Relaxed structures: Pm-3m NiAl(110) on Pn-3m Cu2O(110)

2 cells of NiAl(110) on 1 of Cu2O(110), with [1-10] along [001]; the film is strained by +4.9% and +4.9% in the plane and −2.5% along its normal. The learned potential PET-MAD placed the film on the substrate, for up to three pairs of terminations. DFT then relaxed up to 6 Å on each side of the interface, with the rest of the substrate held and the rest of the film rigid, and the same atoms of each slab alone.

The slab of Pn-3m Cu2O(110) alone (32 Cu and 16 O atoms), relaxed in r2SCAN+rVV10:
48
Lattice="4.2398 0 0 0 5.996 0 0 0 35.84" pbc="T T F"
Cu 1.817 3.002 6.771
O 0.049 3.002 7.424
O 2.245 0.005 7.453
Cu 3.363 1.411 7.582
Cu 3.365 4.595 7.586
Cu 1.143 0.005 8.9
Cu 0.923 2.997 9.087
O 0.05 0.005 10.4
Cu 3.24 1.518 10.443
Cu 3.244 4.486 10.438
O 2.153 3.004 10.467
Cu 1.06 0 11.922
Cu 1.06 2.998 11.922
O 2.12 0 13.421
Cu 3.18 1.499 13.421
O 0 2.998 13.421
Cu 3.18 4.497 13.421
Cu 1.06 0 14.92
Cu 1.06 2.998 14.92
O 0 0 16.419
Cu 3.18 1.499 16.419
O 2.12 2.998 16.419
Cu 3.18 4.497 16.419
Cu 1.06 0 17.918
Cu 1.06 2.998 17.918
O 2.12 0 19.417
Cu 3.18 1.499 19.417
O 0 2.998 19.417
Cu 3.18 4.497 19.417
Cu 1.06 0 20.916
Cu 1.06 2.998 20.916
O 0 0 22.415
Cu 3.18 1.499 22.415
O 2.12 2.998 22.415
Cu 3.18 4.497 22.415
Cu 1.06 0 23.914
Cu 1.06 2.998 23.914
Cu 3.216 1.488 25.4
O 0.039 2.997 25.432
Cu 3.215 4.504 25.401
O 2.126 5.995 25.394
Cu 0.879 5.994 26.768
Cu 1.172 2.997 26.9
Cu 3.364 1.587 28.259
Cu 3.364 4.406 28.26
O 2.25 2.996 28.368
O 0.033 5.994 28.469
Cu 1.812 0 29.046

The strained slab of Pm-3m NiAl(110) alone (12 Al and 12 Ni atoms), relaxed in r2SCAN+rVV10:
24
Lattice="4.2398 0 0 0 5.996 0 0 0 23.04" pbc="T T F"
Al 2.215 2.76 6.608
Al 2.215 5.758 6.608
Ni 0.095 1.261 6.733
Ni 0.095 4.259 6.733
Ni 2.214 1.261 8.616
Al 0.095 2.76 8.58
Ni 2.214 4.259 8.616
Al 0.095 5.758 8.58
Ni 0.094 1.261 10.535
Ni 0.094 4.259 10.535
Al 2.214 2.76 10.552
Al 2.214 5.758 10.552
Ni 2.211 1.261 12.509
Al 0.095 2.76 12.495
Ni 2.211 4.259 12.509
Al 0.095 5.758 12.495
Ni 0.102 1.261 14.421
Ni 0.102 4.259 14.421
Al 2.217 2.76 14.473
Al 2.217 5.758 14.473
Ni 2.22 1.261 16.327
Ni 2.22 4.259 16.327
Al 0.099 2.76 16.434
Al 0.099 5.758 16.434
